Relaxed crystal structures

Cs5Pt4Tl (P-42m), relaxed in r2SCAN:
{"group": "P-42m", "cell": {"a": 8.018, "c": 8.03}, "sites": [["Tl", "1a", 0, 0, 0], ["Cs", "1c", 0, 0, 0.5], ["Cs", "2e", 0.5, 0, 0], ["Cs", "2f", 0.5, 0, 0.5], ["Pt", "4n", 0.1896, 0.1896, 0.2013]]}

Cs5Pt4Tl (I4mm), relaxed in r2SCAN:
{"group": "I4mm", "cell": {"a": 11.171, "c": 8.914}, "sites": [["Tl", "2a", 0, 0, 0.244], ["Cs", "2a", 0, 0, 0.7042], ["Cs", "8c", 0.2402, 0.2402, 0.2815], ["Pt", "8d", 0.1682, 0, 0.0162]]}

CsTlSn2Te6 (P1), relaxed in r2SCAN:
{"group": "P1", "cell": {"a": 7.632, "b": 7.665, "c": 7.526, "alpha": 98.71, "beta": 101.18, "gamma": 100.91}, "sites": [["Cs", "1a", 0.405, 0.405, 0.405], ["Tl", "1a", 0.2278, 0.8036, 0.9434], ["Sn", "1a", 0.9627, 0.2274, 0.7884], ["Sn", "1a", 0.8147, 0.9444, 0.2148], ["Te", "1a", 0.3067, 0.1572, 0.8492], ["Te", "1a", 0.8457, 0.284, 0.1175], ["Te", "1a", 0.1508, 0.8595, 0.3035], ["Te", "1a", 0.9788, 0.5388, 0.6452], ["Te", "1a", 0.6756, 0.9808, 0.5319], ["Te", "1a", 0.5553, 0.6615, 0.9837]]}

CsTlSn2Po6 (P1), relaxed in r2SCAN:
{"group": "P1", "cell": {"a": 7.774, "b": 7.814, "c": 7.653, "alpha": 98.43, "beta": 101.42, "gamma": 100.65}, "sites": [["Cs", "1a", 0.405, 0.405, 0.405], ["Tl", "1a", 0.2324, 0.799, 0.9456], ["Sn", "1a", 0.969, 0.2293, 0.7837], ["Sn", "1a", 0.8171, 0.943, 0.2139], ["Po", "1a", 0.3223, 0.162, 0.8557], ["Po", "1a", 0.8371, 0.2864, 0.1115], ["Po", "1a", 0.1643, 0.8667, 0.3146], ["Po", "1a", 0.9851, 0.5431, 0.6306], ["Po", "1a", 0.6713, 0.9789, 0.5322], ["Po", "1a", 0.5619, 0.6478, 0.9821]]}

TlIn3Te6 (Pm), relaxed in r2SCAN:
{"group": "Pm", "cell": {"a": 8.42, "b": 8.325, "c": 7.307, "beta": 89.99}, "sites": [["Tl", "1a", 0.222, 0, 0], ["In", "1a", 0.7812, 0, -0.0067], ["In", "2c", -0.0063, 0.2199, 0.4994], ["Te", "1a", 0.2443, 0, 0.3971], ["Te", "1a", 0.7469, 0, 0.3818], ["Te", "2c", 0.9915, 0.2548, 0.8838], ["Te", "1a", 0.5028, 0, 0.7926], ["Te", "1b", -0.0083, 0.5, 0.3001]]}

TlAl3Te6 (Pm), relaxed in r2SCAN:
{"group": "Pm", "cell": {"a": 8.244, "b": 7.841, "c": 7.041, "beta": 89.84}, "sites": [["Tl", "1a", 0.225, 0, 0], ["Al", "1a", 0.7958, 0, 0.9862], ["Al", "2c", 1.0029, 0.215, 0.4972], ["Te", "1a", 0.2455, 0, 0.4127], ["Te", "1a", 0.7678, 0, 0.3674], ["Te", "2c", 0.9801, 0.2591, 0.8701], ["Te", "1a", 0.5221, 0, 0.8061], ["Te", "1b", 1.0714, 0.5, 0.3332]]}

FrTlSn2Po6 (P1), relaxed in r2SCAN:
{"group": "P1", "cell": {"a": 7.799, "b": 7.824, "c": 7.69, "alpha": 98.58, "beta": 101.66, "gamma": 100.41}, "sites": [["Fr", "1a", 0.405, 0.405, 0.405], ["Tl", "1a", 0.2342, 0.7961, 0.946], ["Sn", "1a", 0.9699, 0.2252, 0.7825], ["Sn", "1a", 0.8187, 0.9391, 0.2112], ["Po", "1a", 0.3222, 0.1573, 0.8549], ["Po", "1a", 0.8355, 0.2804, 0.1069], ["Po", "1a", 0.1648, 0.8619, 0.3125], ["Po", "1a", 0.9824, 0.5404, 0.6346], ["Po", "1a", 0.6746, 0.9756, 0.5285], ["Po", "1a", 0.5633, 0.6455, 0.9791]]}

RbTlSn2Po6 (P1), relaxed in r2SCAN:
{"group": "P1", "cell": {"a": 7.728, "b": 7.812, "c": 7.564, "alpha": 97.78, "beta": 100.38, "gamma": 101.56}, "sites": [["Rb", "1a", 0.405, 0.405, 0.405], ["Tl", "1a", 0.226, 0.81, 0.9473], ["Sn", "1a", 0.965, 0.2449, 0.7882], ["Sn", "1a", 0.8101, 0.959, 0.2241], ["Po", "1a", 0.3184, 0.1769, 0.8566], ["Po", "1a", 0.8347, 0.3054, 0.1222], ["Po", "1a", 0.1598, 0.8878, 0.3213], ["Po", "1a", 0.9968, 0.5554, 0.6219], ["Po", "1a", 0.6633, 0.9907, 0.5476], ["Po", "1a", 0.5568, 0.6598, 0.9971]]}

TlIn3Te6 (Cm), relaxed in r2SCAN:
{"group": "Cm", "cell": {"a": 15.096, "b": 8.171, "c": 8.225, "beta": 122.29}, "sites": [["Tl", "2a", 0, 0, 0], ["In", "2a", 0.0002, 0, 0.4721], ["In", "4b", 0.247, 0.2678, 0.4949], ["Te", "2a", 0.1357, 0, 0.8659], ["Te", "2a", 0.3777, 0, 0.6298], ["Te", "2a", 0.7743, 0, 0.7791], ["Te", "2a", 0.7803, 0, 0.2714], ["Te", "4b", 0.0273, 0.2605, 0.2714]]}

Tl2Te3 (I41md), relaxed in r2SCAN:
{"group": "I4_1md", "cell": {"a": 8.285, "c": 12.952}, "sites": [["Tl", "8b", 0, 0.2361, 0], ["Te", "8b", 0, 0.239, 0.2211], ["Te", "4a", 0, 0, 0.6145]]}

CsTlSn2Te6 (P1), relaxed in r2SCAN:
{"group": "P1", "cell": {"a": 7.562, "b": 8.548, "c": 8.178, "alpha": 58.97, "beta": 99.22, "gamma": 98.66}, "sites": [["Cs", "1a", 0.273, 0.057, 0.959], ["Tl", "1a", 0.7028, 1.0296, 0.5086], ["Sn", "1a", 0.9209, 0.6801, 0.5455], ["Sn", "1a", 0.8031, 0.5669, 0.0973], ["Te", "1a", 0.9799, 0.4262, 0.9325], ["Te", "1a", 1.0817, 0.5275, 1.3826], ["Te", "1a", 0.7388, -0.0677, 0.9074], ["Te", "1a", 1.0767, 1.0265, 0.4512], ["Te", "1a", 0.557, 0.7185, 0.4624], ["Te", "1a", 0.5036, 0.3405, 0.2569]]}

CsTlSn2Te6 (P31), relaxed in r2SCAN:
{"group": "P3_1", "cell": {"a": 11.68, "c": 10.575}, "sites": [["Cs", "3a", 0.6721, 0.6692, 0.405], ["Tl", "3a", 0.8916, 0.7028, 0.9928], ["Sn", "3a", 0.6233, 0.8546, 0.9918], ["Sn", "3a", 0.4737, 0.4303, 0.9929], ["Te", "3a", 0.8627, 0.9155, 0.0953], ["Te", "3a", 0.4186, 0.6187, 0.0914], ["Te", "3a", 0.6988, 0.4582, 0.1042], ["Te", "3a", 0.9263, 0.7381, 0.7242], ["Te", "3a", 0.594, 0.8539, 0.7338], ["Te", "3a", 0.4819, 0.4241, 0.7292]]}

CsTlSn2Te6 (P1), relaxed in r2SCAN:
{"group": "P1", "cell": {"a": 8.12, "b": 8.147, "c": 9.037, "alpha": 109.29, "beta": 119.75, "gamma": 53.31}, "sites": [["Cs", "1a", 0.78, 0.5, 0.57], ["Tl", "1a", -0.0148, 0.7266, 0.0432], ["Sn", "1a", 0.0753, 0.1944, 0.159], ["Sn", "1a", 0.5373, 0.3156, 0.825], ["Te", "1a", 0.416, 0.2554, 0.2375], ["Te", "1a", 0.4206, 0.0986, 0.8935], ["Te", "1a", 0.1563, -0.0322, 0.3755], ["Te", "1a", 1.2489, -0.4798, 0.5291], ["Te", "1a", 0.6561, 0.5684, 0.0975], ["Te", "1a", -0.0358, 1.0267, -0.1819]]}
